Relaxed structures from a DFT study of C on Hf's site in HfZrO4 (P21)

They can include metastable forms and reference structures, such as a clean host or a free molecule. Learned potentials proposed many of the starting structures, and made any amorphous part.

A periodic cell (CHf31O128Zr32, charge -2), relaxed in r2SCAN:
192
Lattice="10.1016 -10.1551 -0.0009 -10.1016 -10.1551 0.0009 -10.097 0 -10.5312" pbc="T T T"
Hf -13.999 -15.224 -10.373
Hf -8.927 -15.19 -10.363
Hf -13.96 -10.154 -10.368
Hf -3.852 -10.174 -10.356
Hf -8.905 -10.134 -10.357
Hf -13.928 -5.038 -10.358
Hf -8.857 -4.973 -10.303
C -17.423 -10.383 -10.23
O -7.905 -6.955 -9.879
O -8.153 -2.781 -9.917
O -7.886 -17.017 -9.807
O -7.899 -11.961 -9.84
O -2.844 -11.976 -9.828
O -12.928 -11.936 -9.831
O -12.94 -6.873 -9.842
O -2.826 -6.873 -9.837
O -5.249 -13.959 -9.335
O -10.292 -13.912 -9.319
O -15.341 -8.874 -9.323
O -10.282 -8.871 -9.342
O -5.236 -8.884 -9.346
O -10.405 -3.851 -9.263
O -5.285 -3.814 -9.303
O -0.276 -8.745 -9.152
O -10.291 -6.353 -9.15
O -5.22 -16.489 -9.14
O -10.261 -16.4 -9.135
O -0.231 -11.501 -9.064
O -15.276 -11.447 -9.099
O -10.268 -11.396 -9.136
O -5.233 -11.425 -9.12
O -5.216 -6.354 -9.139
O -17.824 -9.946 -9.048
O -2.927 -14.567 -8.57
O -12.997 -14.524 -8.616
O -7.941 -14.515 -8.596
O -7.934 -9.469 -8.6
O -2.906 -9.481 -8.588
O -12.984 -9.441 -8.606
O -8.071 -4.733 -8.395
Zr -9.01 -17.69 -8.097
Zr -13.947 -12.718 -8.062
Zr -8.907 -12.659 -8.065
Zr -3.841 -12.682 -8.064
Zr -13.94 -7.598 -8.074
Zr -8.88 -7.558 -8.096
Zr -3.827 -7.619 -8.094
Zr -8.965 -2.571 -8.077
Zr -1.099 -10.139 -7.796
Zr -11.285 -15.184 -7.721
Zr -6.232 -15.227 -7.736
Zr -11.257 -10.121 -7.742
Zr -6.209 -10.13 -7.734
Zr -11.268 -5.069 -7.733
Zr -6.221 -5.109 -7.714
Zr -16.208 -10.217 -7.65
O -7.188 -17.131 -7.227
O -12.239 -11.986 -7.195
O -7.191 -11.989 -7.192
O -2.177 -11.992 -7.152
O -7.131 -7.014 -7.194
O -12.239 -6.933 -7.196
O -2.136 -6.883 -7.188
O -7.173 -1.906 -7.235
O -4.872 -13.962 -6.669
O -9.906 -13.937 -6.651
O -9.887 -8.862 -6.702
O -4.831 -8.885 -6.67
O -14.904 -8.883 -6.643
O 0.285 -8.874 -6.648
O -9.917 -3.793 -6.63
O -4.842 -3.807 -6.643
O -9.887 -16.476 -6.497
O -4.851 -16.496 -6.479
O -9.878 -11.398 -6.493
O -4.846 -11.419 -6.458
O -9.889 -6.334 -6.462
O -4.831 -6.342 -6.456
O -14.936 -11.426 -6.448
O 0.194 -11.399 -6.449
O 2.857 -9.458 -6.064
O -7.241 -14.507 -5.967
O -2.194 -14.492 -5.956
O -12.26 -9.432 -5.961
O -2.152 -9.393 -5.966
O -2.189 -4.325 -5.959
O -7.205 -9.441 -5.938
O -7.214 -4.369 -5.914
Hf -6.211 -17.769 -5.459
Hf -11.252 -12.661 -5.435
Hf -6.216 -12.691 -5.441
Hf -1.171 -12.677 -5.435
Hf -11.244 -7.615 -5.438
Hf -6.199 -7.625 -5.427
Hf -1.158 -7.606 -5.442
Hf -6.221 -2.568 -5.429
Hf -8.919 -15.21 -5.069
Hf -3.868 -15.228 -5.095
Hf -3.828 -10.15 -5.124
Hf -13.931 -10.146 -5.055
Hf -8.905 -10.144 -5.111
Hf 1.171 -10.144 -5.097
Hf -8.926 -5.071 -5.083
Hf -3.861 -5.074 -5.081
O -2.829 -17.029 -4.581
O 2.209 -11.963 -4.584
O -7.887 -11.943 -4.567
O -7.874 -6.87 -4.57
O -2.831 -6.883 -4.565
O 2.205 -6.884 -4.603
O -2.842 -1.808 -4.566
O -2.832 -11.938 -4.546
O -5.233 -13.949 -4.068
O -10.234 -8.865 -4.122
O -5.211 -8.896 -4.073
O -0.191 -8.865 -4.058
O 4.849 -8.893 -4.082
O -5.246 -3.82 -4.053
O -0.191 -13.944 -4.048
O -0.196 -3.775 -4.041
O -5.211 -16.508 -3.89
O -0.175 -16.484 -3.858
O -10.292 -11.392 -3.935
O -5.211 -11.423 -3.877
O -0.165 -11.4 -3.858
O 4.887 -11.429 -3.855
O -0.168 -6.323 -3.877
O -5.206 -6.355 -3.843
O 2.173 -9.452 -3.374
O -2.87 -19.589 -3.347
O -7.949 -14.554 -3.336
O -2.895 -14.522 -3.335
O 2.156 -14.531 -3.319
O -7.921 -9.461 -3.294
O -2.882 -9.442 -3.338
O -2.882 -4.378 -3.335
Zr -3.839 -17.759 -2.799
Zr -3.864 -12.682 -2.77
Zr 1.187 -12.674 -2.8
Zr -8.948 -12.627 -2.767
Zr -8.926 -7.598 -2.782
Zr -3.842 -7.61 -2.785
Zr 1.201 -7.587 -2.8
Zr -3.842 -2.53 -2.775
Zr -6.219 -15.227 -2.481
Zr -6.189 -10.187 -2.526
Zr -1.168 -10.126 -2.462
Zr 3.884 -10.142 -2.474
Zr -6.223 -5.069 -2.466
Zr -1.186 -15.217 -2.443
Zr -11.214 -10.151 -2.435
Zr -1.152 -5.043 -2.433
O -7.151 -12.061 -1.968
O 2.956 -6.997 -1.995
O -2.17 -17.016 -1.917
O -2.139 -11.97 -1.925
O 2.898 -11.995 -1.932
O -7.183 -6.936 -1.89
O -2.129 -6.898 -1.924
O -2.2 -1.808 -1.882
O -10.059 -8.741 -1.539
O -4.862 -13.927 -1.381
O 0.191 -13.928 -1.387
O 0.197 -8.86 -1.405
O 5.251 -8.887 -1.419
O -4.931 -8.849 -1.403
O -4.867 -3.796 -1.401
O 0.21 -3.797 -1.37
O -9.928 -11.44 -1.343
O -4.824 -16.498 -1.221
O 0.218 -16.448 -1.185
O -4.824 -11.373 -1.221
O 0.208 -11.393 -1.202
O 5.233 -11.418 -1.191
O -4.822 -6.312 -1.193
O 0.241 -6.306 -1.201
O -2.206 -14.457 -0.69
O 2.869 -14.502 -0.694
O -2.208 -9.389 -0.707
O 2.87 -9.44 -0.709
O 7.9 -9.414 -0.678
O 2.974 -4.577 -0.716
O -2.182 -4.32 -0.701
O -7.25 -9.455 -0.602
Hf -1.12 -17.826 -0.163
Hf -1.164 -12.666 -0.172
Hf 3.889 -12.686 -0.167
Hf -1.126 -7.57 -0.168
Hf 3.89 -7.612 -0.196
Hf -1.055 -2.447 -0.151
Hf -6.342 -12.662 -0.14
Hf -6.175 -7.518 -0.134

A periodic cell (CHf31O128Zr32, charge -4), relaxed in r2SCAN:
192
Lattice="10.1016 -10.1551 -0.0009 -10.1016 -10.1551 0.0009 -10.097 0 -10.5312" pbc="T T T"
Hf -13.946 -15.254 -10.35
Hf -13.938 -10.168 -10.389
Hf -3.876 -10.172 -10.36
Hf -8.913 -10.107 -10.367
Hf -13.939 -5.059 -10.35
Hf -8.941 -15.132 -10.348
Hf -8.862 -4.979 -10.317
O -2.912 -11.985 -9.86
O -7.913 -11.906 -9.856
O -7.902 -6.936 -9.871
O -8.019 -2.581 -9.946
O -7.727 -16.677 -9.781
O -12.951 -11.959 -9.83
O -2.829 -6.868 -9.827
O -12.902 -6.849 -9.822
C -17.895 -9.196 -9.63
O -5.251 -13.975 -9.372
O -15.15 -8.883 -9.352
O -5.27 -8.883 -9.353
O -10.317 -13.894 -9.317
O -10.274 -8.839 -9.34
O -10.339 -3.82 -9.31
O -5.23 -3.844 -9.315
O -15.371 -11.465 -9.189
O -10.293 -11.367 -9.151
O -5.16 -16.518 -9.072
O -10.18 -16.442 -9.149
O -0.37 -11.506 -9.092
O -5.276 -11.428 -9.112
O -0.472 -8.748 -9.147
O -5.216 -6.362 -9.119
O -10.27 -6.319 -9.141
O -18.188 -10.236 -8.704
O -12.976 -14.525 -8.595
O -2.895 -14.524 -8.584
O -7.929 -14.355 -8.608
O -12.926 -9.461 -8.613
O -7.948 -9.45 -8.592
O -2.989 -9.514 -8.57
O -8.023 -4.649 -8.457
Zr -8.786 -17.971 -8.375
Zr -8.938 -2.436 -8.18
Zr -13.958 -12.695 -8.065
Zr -3.868 -12.681 -8.07
Zr -8.926 -12.61 -8.063
Zr -3.843 -7.629 -8.072
Zr -8.884 -7.543 -8.088
Zr -13.909 -7.614 -8.038
Zr -6.301 -15.255 -7.765
Zr -16.326 -10.175 -7.798
Zr -1.14 -10.104 -7.774
Zr -11.231 -15.236 -7.722
Zr -11.247 -10.1 -7.727
Zr -6.226 -10.116 -7.724
Zr -6.222 -5.092 -7.708
Zr -11.241 -5.016 -7.745
O -7.236 -17.011 -7.163
O -12.248 -11.959 -7.2
O -7.227 -11.926 -7.167
O -7.149 -6.979 -7.185
O -12.206 -6.889 -7.193
O -2.174 -6.882 -7.188
O -7.163 -1.94 -7.211
O -2.215 -11.989 -7.145
O -4.902 -13.955 -6.697
O -9.914 -13.893 -6.667
O -4.865 -8.866 -6.655
O -14.946 -8.845 -6.659
O -9.888 -8.829 -6.686
O -4.843 -3.791 -6.656
O -9.897 -3.733 -6.673
O 0.256 -8.82 -6.646
O -4.84 -16.481 -6.456
O -14.944 -11.391 -6.508
O -9.896 -11.365 -6.474
O 0.172 -11.355 -6.467
O -9.871 -6.296 -6.465
O -4.871 -11.403 -6.443
O -4.844 -6.33 -6.433
O 0.087 -6.225 -6.362
O 2.847 -9.411 -6.064
O -7.266 -14.458 -5.96
O -2.184 -14.475 -5.964
O -12.288 -9.377 -5.974
O -2.197 -9.376 -5.966
O -2.203 -4.297 -5.963
O -7.231 -9.405 -5.921
O -7.202 -4.376 -5.914
Hf -6.229 -17.751 -5.484
Hf -1.165 -12.653 -5.463
Hf -6.222 -2.532 -5.46
Hf -11.278 -12.658 -5.444
Hf -6.242 -12.68 -5.443
Hf -11.239 -7.578 -5.437
Hf -6.209 -7.602 -5.405
Hf -1.152 -7.581 -5.448
Hf -8.938 -15.199 -5.076
Hf -3.87 -15.21 -5.117
Hf -13.976 -10.121 -5.107
Hf -8.917 -10.127 -5.088
Hf -3.86 -10.128 -5.104
Hf 1.161 -10.095 -5.138
Hf -3.855 -5.058 -5.078
Hf -8.916 -5.036 -5.095
O -2.821 -17.002 -4.578
O 2.197 -11.946 -4.599
O 2.21 -6.846 -4.566
O -2.87 -1.787 -4.589
O -7.9 -11.923 -4.543
O -2.846 -11.918 -4.549
O -7.881 -6.851 -4.55
O -2.837 -6.855 -4.544
O -5.229 -13.931 -4.089
O -0.187 -13.922 -4.075
O -5.23 -8.871 -4.059
O 4.84 -8.871 -4.088
O -10.246 -8.844 -4.117
O -0.202 -8.846 -4.057
O -5.251 -3.806 -4.064
O -0.202 -3.761 -4.042
O -5.197 -16.491 -3.879
O -0.179 -16.46 -3.865
O -10.315 -11.378 -3.929
O -0.177 -11.38 -3.873
O 4.863 -11.402 -3.887
O -5.246 -11.389 -3.842
O -5.218 -6.341 -3.821
O -0.162 -6.313 -3.806
O -2.887 -19.573 -3.372
O -2.883 -14.492 -3.351
O 2.158 -9.429 -3.383
O -7.94 -14.514 -3.311
O 2.152 -14.519 -3.324
O -7.943 -9.457 -3.25
O -2.893 -9.429 -3.331
O -2.879 -4.347 -3.335
Zr -3.837 -17.756 -2.803
Zr -3.861 -12.661 -2.8
Zr -8.965 -12.607 -2.757
Zr 1.191 -12.649 -2.821
Zr -8.929 -7.574 -2.764
Zr -3.87 -7.601 -2.767
Zr 1.198 -7.574 -2.797
Zr -3.879 -2.513 -2.801
Zr -6.225 -15.241 -2.507
Zr -1.184 -15.191 -2.463
Zr -1.166 -10.105 -2.477
Zr 3.867 -10.117 -2.491
Zr -6.24 -10.195 -2.432
Zr -11.245 -10.133 -2.437
Zr -6.24 -5.08 -2.435
Zr -1.164 -5.034 -2.431
O 2.948 -6.969 -1.981
O -2.18 -16.979 -1.918
O -7.17 -12.024 -1.913
O -2.152 -11.944 -1.923
O 2.88 -11.947 -1.948
O -7.196 -6.961 -1.853
O -2.145 -6.886 -1.912
O -2.241 -1.789 -1.9
O -10.079 -8.723 -1.533
O -4.851 -13.959 -1.422
O 0.16 -13.887 -1.411
O -4.934 -8.884 -1.409
O 5.228 -8.875 -1.428
O 0.19 -8.844 -1.41
O -4.877 -3.797 -1.419
O 0.213 -3.791 -1.373
O -9.975 -11.436 -1.349
O -4.822 -16.501 -1.205
O 0.229 -16.416 -1.197
O -4.815 -11.421 -1.226
O 0.201 -11.367 -1.213
O 5.202 -11.406 -1.207
O -4.841 -6.333 -1.153
O 0.237 -6.298 -1.175
O -2.203 -14.445 -0.694
O 2.823 -14.406 -0.745
O -2.198 -9.374 -0.713
O 2.849 -9.403 -0.721
O 7.851 -9.386 -0.698
O 2.991 -4.56 -0.7
O -2.19 -4.321 -0.697
O -7.222 -9.505 -0.319
Hf -1.124 -17.794 -0.167
Hf -6.222 -12.788 -0.194
Hf 3.866 -12.676 -0.173
Hf -1.167 -12.647 -0.18
Hf -1.133 -7.555 -0.163
Hf 3.894 -7.597 -0.191
Hf -1.111 -2.442 -0.163
Hf -6.21 -7.609 -0.03

A periodic cell (CHf31O128Zr32, charge -3, atomic moments summing to 0.7 μB), relaxed in r2SCAN:
192
Lattice="10.1016 -10.1551 -0.0009 -10.1016 -10.1551 0.0009 -10.097 0 -10.5312" pbc="T T T"
Hf -13.981 -15.237 -10.363
Hf -8.921 -15.184 -10.357
Hf -13.931 -10.162 -10.363
Hf -3.863 -10.171 -10.355
Hf -8.902 -10.125 -10.355
Hf -13.931 -5.041 -10.355
Hf -8.855 -4.972 -10.305
C -17.524 -10.159 -9.869
O -7.904 -6.956 -9.878
O -8.14 -2.808 -9.928
O -7.86 -16.946 -9.821
O -2.852 -11.971 -9.83
O -12.884 -11.941 -9.821
O -7.894 -11.948 -9.842
O -12.928 -6.856 -9.84
O -2.835 -6.878 -9.836
O -15.265 -8.859 -9.353
O -5.244 -13.954 -9.343
O -10.288 -13.911 -9.317
O -10.272 -8.86 -9.34
O -5.248 -8.886 -9.348
O -10.412 -3.85 -9.274
O -5.281 -3.848 -9.289
O -5.213 -16.485 -9.126
O -10.239 -16.412 -9.139
O -15.198 -11.502 -9.121
O -0.237 -11.493 -9.07
O -10.253 -11.389 -9.131
O -5.243 -11.424 -9.114
O -0.398 -8.728 -9.145
O -5.215 -6.367 -9.131
O -10.289 -6.345 -9.148
O -7.92 -19.546 -8.792
O -2.928 -14.551 -8.569
O -12.983 -14.539 -8.612
O -7.927 -14.474 -8.601
O -7.934 -9.463 -8.591
O -2.947 -9.504 -8.574
O -12.95 -9.438 -8.611
O -8.079 -4.748 -8.394
Zr -8.965 -17.761 -8.147
Zr -8.902 -12.651 -8.06
Zr -3.851 -12.677 -8.062
Zr -13.949 -7.609 -8.064
Zr -3.829 -7.628 -8.083
Zr -8.883 -7.548 -8.093
Zr -8.991 -2.575 -8.099
Zr -13.919 -12.72 -8.039
Zr -16.305 -10.22 -7.831
Zr -1.118 -10.133 -7.788
Zr -11.261 -15.205 -7.72
Zr -6.238 -15.222 -7.73
Zr -11.246 -10.113 -7.739
Zr -6.214 -10.126 -7.724
Zr -11.28 -5.069 -7.734
Zr -6.226 -5.121 -7.708
O -7.211 -1.88 -7.291
O -7.215 -17.051 -7.202
O -12.222 -11.97 -7.187
O -7.196 -11.973 -7.175
O -2.184 -11.996 -7.153
O -7.133 -7.019 -7.186
O -12.234 -6.926 -7.196
O -2.149 -6.88 -7.188
O -4.877 -13.955 -6.663
O -9.903 -13.932 -6.651
O -14.944 -8.892 -6.696
O -9.885 -8.856 -6.694
O -4.846 -8.878 -6.659
O 0.249 -8.868 -6.642
O -9.93 -3.788 -6.639
O -4.851 -3.813 -6.649
O -9.904 -16.469 -6.471
O -4.848 -16.496 -6.473
O -14.951 -11.431 -6.474
O -9.87 -11.393 -6.475
O 0.182 -11.395 -6.453
O -9.889 -6.326 -6.461
O -4.836 -6.343 -6.45
O -4.852 -11.413 -6.44
O -7.246 -14.477 -5.953
O -2.198 -14.49 -5.952
O -12.276 -9.413 -5.968
O -2.177 -9.387 -5.967
O 2.851 -9.433 -6.038
O -2.193 -4.31 -5.966
O -7.21 -9.437 -5.921
O -7.226 -4.347 -5.929
Hf -6.233 -17.793 -5.488
Hf -6.216 -2.539 -5.462
Hf -11.251 -12.661 -5.428
Hf -6.223 -12.677 -5.422
Hf -1.179 -12.668 -5.436
Hf -11.247 -7.608 -5.439
Hf -6.2 -7.621 -5.413
Hf -1.152 -7.603 -5.446
Hf -8.919 -15.211 -5.07
Hf -3.875 -15.224 -5.094
Hf -13.97 -10.145 -5.106
Hf -8.906 -10.139 -5.091
Hf -3.844 -10.138 -5.103
Hf 1.184 -10.128 -5.12
Hf -8.925 -5.063 -5.088
Hf -3.863 -5.062 -5.087
O -2.826 -17.016 -4.581
O 2.206 -11.959 -4.603
O -7.88 -6.863 -4.569
O -2.829 -6.867 -4.565
O 2.209 -6.871 -4.588
O -2.85 -1.801 -4.579
O -7.886 -11.935 -4.531
O -2.848 -11.933 -4.542
O -5.234 -13.938 -4.059
O -0.193 -13.94 -4.058
O -10.241 -8.86 -4.117
O -5.217 -8.881 -4.058
O -0.187 -8.858 -4.057
O 4.854 -8.883 -4.096
O -5.255 -3.799 -4.067
O -0.19 -3.771 -4.037
O -5.206 -16.502 -3.885
O -0.176 -16.478 -3.859
O -10.3 -11.389 -3.922
O -0.171 -11.401 -3.861
O 4.875 -11.415 -3.87
O -0.169 -6.318 -3.863
O -5.231 -11.401 -3.831
O -5.208 -6.338 -3.847
O -2.881 -19.59 -3.366
O 2.164 -9.45 -3.365
O -7.941 -14.534 -3.317
O -2.898 -14.507 -3.332
O 2.153 -14.527 -3.326
O -7.932 -9.458 -3.262
O -2.874 -9.431 -3.338
O -2.885 -4.366 -3.339
Zr -3.839 -17.764 -2.808
Zr -3.87 -12.666 -2.761
Zr 1.189 -12.665 -2.811
Zr -8.929 -7.591 -2.772
Zr -3.844 -7.598 -2.788
Zr 1.2 -7.581 -2.799
Zr -3.854 -2.516 -2.791
Zr -8.951 -12.612 -2.743
Zr -6.215 -15.234 -2.484
Zr -1.187 -15.211 -2.451
Zr -1.16 -10.118 -2.466
Zr 3.878 -10.132 -2.483
Zr -6.224 -5.06 -2.47
Zr -6.218 -10.171 -2.437
Zr -11.236 -10.141 -2.439
Zr -1.155 -5.037 -2.433
O 2.955 -6.989 -1.989
O -2.176 -17.005 -1.924
O -7.182 -12.01 -1.87
O -2.144 -11.958 -1.921
O 2.897 -11.987 -1.942
O -7.174 -6.938 -1.902
O -2.126 -6.893 -1.925
O -2.215 -1.803 -1.887
O -10.075 -8.735 -1.539
O -4.868 -13.918 -1.366
O 0.191 -13.922 -1.402
O 0.203 -8.853 -1.404
O 5.24 -8.882 -1.425
O -4.893 -8.85 -1.415
O -4.867 -3.789 -1.412
O 0.207 -3.791 -1.369
O -9.959 -11.435 -1.342
O -4.82 -16.496 -1.217
O 0.221 -16.44 -1.192
O -4.84 -11.38 -1.188
O 0.215 -11.386 -1.205
O 5.226 -11.411 -1.196
O -4.817 -6.308 -1.198
O 0.241 -6.3 -1.196
O -2.2 -14.46 -0.691
O 2.865 -14.484 -0.708
O -2.185 -9.387 -0.708
O 2.871 -9.434 -0.707
O 7.873 -9.402 -0.69
O 2.998 -4.586 -0.699
O -2.187 -4.315 -0.701
O -7.195 -9.405 -0.447
Hf -1.133 -17.812 -0.173
Hf -1.147 -12.665 -0.174
Hf 3.884 -12.684 -0.17
Hf -1.127 -7.564 -0.165
Hf 3.893 -7.608 -0.196
Hf -1.072 -2.444 -0.156
Hf -6.305 -12.716 -0.103
Hf -6.174 -7.529 -0.133

A periodic cell (CHf31O128Zr32, charge -1, atomic moments summing to 0.7 μB), relaxed in r2SCAN:
192
Lattice="10.1016 -10.1551 -0.0009 -10.1016 -10.1551 0.0009 -10.097 0 -10.5312" pbc="T T T"
Hf -13.934 -15.277 -10.368
Hf -8.932 -15.206 -10.357
Hf -3.879 -10.169 -10.354
Hf -8.924 -10.139 -10.367
Hf -8.924 -5.063 -10.372
Hf -13.952 -5.048 -10.365
Hf -13.961 -10.155 -10.343
O -7.894 -17.028 -9.809
O -2.871 -11.967 -9.836
O -12.904 -11.927 -9.827
O -7.902 -11.944 -9.836
O -17.851 -11.588 -9.831
C -17.641 -10.247 -9.78
O -12.944 -6.859 -9.825
O -2.84 -6.896 -9.826
O -7.878 -6.836 -9.816
O -5.196 -3.834 -9.358
O -5.244 -13.962 -9.34
O -10.287 -13.92 -9.326
O -15.322 -8.866 -9.307
O -10.293 -8.864 -9.346
O -5.265 -8.883 -9.338
O -10.273 -3.811 -9.345
O -5.232 -16.493 -9.132
O -10.253 -16.42 -9.129
O -15.253 -11.468 -9.129
O -0.266 -11.503 -9.074
O -10.268 -11.395 -9.131
O -5.258 -11.427 -9.12
O -0.4 -8.736 -9.138
O -5.219 -6.353 -9.115
O -10.267 -6.331 -9.125
O -8.018 -19.738 -8.702
O -7.886 -4.225 -8.677
O -12.968 -14.53 -8.615
O -7.935 -14.497 -8.608
O -2.894 -14.527 -8.601
O -2.966 -9.506 -8.569
O -12.98 -9.431 -8.611
O -7.941 -9.437 -8.61
Zr -9.002 -17.758 -8.111
Zr -13.925 -12.71 -8.061
Zr -8.917 -12.664 -8.064
Zr -3.862 -12.672 -8.068
Zr -13.959 -7.596 -8.051
Zr -8.915 -7.599 -8.064
Zr -3.848 -7.624 -8.066
Zr -8.984 -2.479 -8.056
Zr -1.15 -10.133 -7.788
Zr -6.236 -5.056 -7.754
Zr -11.271 -15.206 -7.715
Zr -6.25 -15.229 -7.729
Zr -16.263 -10.189 -7.709
Zr -11.273 -10.13 -7.735
Zr -6.228 -10.137 -7.732
Zr -11.284 -5.058 -7.74
O -7.221 -17.083 -7.202
O -12.235 -11.976 -7.189
O -7.214 -11.972 -7.177
O -2.191 -11.999 -7.157
O -12.246 -6.903 -7.194
O -7.217 -6.878 -7.19
O -2.163 -6.878 -7.176
O -7.217 -1.821 -7.197
O -4.877 -13.959 -6.673
O -9.915 -13.943 -6.651
O -14.928 -8.877 -6.65
O -9.918 -8.867 -6.692
O -4.882 -8.871 -6.667
O -9.921 -3.78 -6.689
O -4.878 -3.807 -6.689
O 0.231 -8.884 -6.63
O -9.906 -16.491 -6.473
O -4.862 -16.494 -6.47
O -14.945 -11.426 -6.462
O -9.886 -11.4 -6.477
O 0.187 -11.407 -6.459
O -9.902 -6.326 -6.464
O -4.86 -6.336 -6.456
O -4.869 -11.411 -6.449
O -7.259 -14.487 -5.963
O -2.194 -14.499 -5.962
O -12.289 -9.413 -5.967
O -7.258 -9.387 -5.957
O -2.2 -9.385 -5.969
O 2.85 -9.409 -6.001
O -7.265 -4.332 -5.984
O -2.21 -4.314 -5.961
Hf -6.239 -17.776 -5.457
Hf -11.266 -12.667 -5.425
Hf -6.234 -12.69 -5.435
Hf -1.186 -12.681 -5.443
Hf -11.268 -7.607 -5.432
Hf -6.224 -7.599 -5.43
Hf -1.176 -7.611 -5.439
Hf -6.231 -2.539 -5.447
Hf -8.934 -15.219 -5.075
Hf -3.879 -15.231 -5.1
Hf -13.965 -10.141 -5.074
Hf -8.924 -10.145 -5.097
Hf -3.868 -10.134 -5.113
Hf 1.175 -10.133 -5.103
Hf -8.925 -5.075 -5.089
Hf -3.875 -5.078 -5.092
O -2.853 -17.028 -4.577
O -2.85 -11.935 -4.559
O 2.204 -11.948 -4.573
O -7.892 -6.856 -4.556
O -2.855 -6.88 -4.555
O 2.199 -6.87 -4.567
O -2.857 -1.798 -4.57
O -7.882 -11.922 -4.539
O -5.243 -13.949 -4.072
O -0.188 -13.948 -4.075
O -10.254 -8.868 -4.117
O -5.248 -8.884 -4.077
O -0.207 -8.87 -4.056
O 4.839 -8.881 -4.069
O -5.263 -3.816 -4.083
O -0.203 -3.782 -4.044
O -5.23 -16.492 -3.862
O -0.196 -16.488 -3.86
O -10.301 -11.401 -3.918
O -0.182 -11.406 -3.868
O 4.864 -11.42 -3.863
O -0.185 -6.331 -3.863
O -5.225 -11.41 -3.848
O -5.231 -6.353 -3.844
O -2.884 -19.583 -3.351
O -2.885 -14.508 -3.356
O 2.154 -9.435 -3.354
O -7.95 -14.53 -3.339
O 2.157 -14.529 -3.336
O -7.945 -9.463 -3.258
O -2.911 -9.45 -3.333
O -2.903 -4.372 -3.34
Zr -3.858 -17.763 -2.795
Zr -3.838 -12.685 -2.808
Zr 1.18 -12.672 -2.81
Zr -8.955 -12.634 -2.759
Zr -8.95 -7.601 -2.773
Zr -3.881 -7.623 -2.787
Zr 1.177 -7.595 -2.799
Zr -3.874 -2.527 -2.794
Zr -6.247 -15.22 -2.484
Zr -1.183 -15.217 -2.454
Zr -6.244 -10.213 -2.486
Zr -1.181 -10.133 -2.477
Zr 3.866 -10.142 -2.473
Zr -6.242 -5.084 -2.465
Zr -1.192 -5.051 -2.452
Zr -11.243 -10.157 -2.438
O -2.206 -16.991 -1.904
O -7.163 -12.029 -1.917
O -2.142 -11.976 -1.93
O 2.879 -11.986 -1.924
O -7.2 -6.97 -1.88
O -2.167 -6.904 -1.925
O 2.875 -6.888 -1.916
O -2.23 -1.812 -1.896
O -10.077 -8.758 -1.532
O -4.858 -13.961 -1.416
O 0.191 -13.936 -1.402
O -4.973 -8.893 -1.395
O 0.17 -8.873 -1.408
O 5.217 -8.877 -1.412
O -4.881 -3.809 -1.415
O 0.2 -3.824 -1.385
O -9.962 -11.473 -1.332
O -4.878 -16.493 -1.192
O 0.205 -16.456 -1.193
O -4.819 -11.433 -1.196
O 0.199 -11.397 -1.207
O 5.211 -11.417 -1.193
O -4.84 -6.34 -1.186
O 0.19 -6.344 -1.196
O -2.199 -14.456 -0.699
O 2.856 -14.508 -0.7
O -2.229 -9.387 -0.715
O 2.832 -9.392 -0.712
O 7.866 -9.412 -0.687
O -2.192 -4.327 -0.699
O 2.851 -4.295 -0.704
O -7.243 -9.579 -0.349
Hf -1.136 -17.832 -0.173
Hf -6.141 -12.733 -0.201
Hf -1.153 -12.671 -0.174
Hf 3.872 -12.695 -0.166
Hf -1.18 -7.6 -0.174
Hf 3.88 -7.609 -0.169
Hf -1.118 -2.459 -0.173
Hf -6.194 -7.559 -0.114
